Relaxed crystal structures

GeSiN2 (Pna21), relaxed in r2SCAN:
{"group": "Pna2_1", "cell": {"a": 5.719, "b": 7.575, "c": 5.048}, "sites": [["Si", "4a", 0.1432, 0.178, 0.28], ["Ge", "4a", 0.1473, 0.8568, 0.2748], ["N", "4a", 0.1198, 0.2309, 0.6071], ["N", "4a", 0.1171, 0.7679, 0.6223]]}

GeN (Cmc21), relaxed in r2SCAN:
{"group": "Cmc2_1", "cell": {"a": 7.768, "b": 5.893, "c": 5.193}, "sites": [["Ge", "8b", 0.1594, 0.1484, 0], ["N", "8b", 0.2326, 0.1146, 0.3356]]}
